Relaxed crystal structures

Bi4InSe7 (C2/m), relaxed in r2SCAN+rVV10:
{"group": "C2/m", "cell": {"a": 13.576, "b": 4.143, "c": 12.417, "beta": 104.41}, "sites": [["In", "2a", 0, 0, 0], ["Bi", "4i", 0.1232, 0, 0.4323], ["Bi", "4i", 0.3175, 0, 0.1647], ["Se", "2d", 0, 0.5, 0.5], ["Se", "4i", 0.2605, 0, 0.6466], ["Se", "4i", 0.3476, 0, 0.9471], ["Se", "4i", 0.0331, 0, 0.7913]]}

Bi4InSe5S2 (C2/m), relaxed in r2SCAN+rVV10:
{"group": "C2/m", "cell": {"a": 13.51, "b": 4.101, "c": 12.231, "beta": 106.38}, "sites": [["In", "2a", 0, 0, 0], ["Bi", "4i", 0.1198, 0, 0.4248], ["Bi", "4i", 0.3251, 0, 0.1712], ["Se", "2d", 0, 0.5, 0.5], ["Se", "4i", 0.2612, 0, 0.649], ["Se", "4i", 0.3456, 0, 0.9473], ["S", "4i", 0.0339, 0, 0.7952]]}
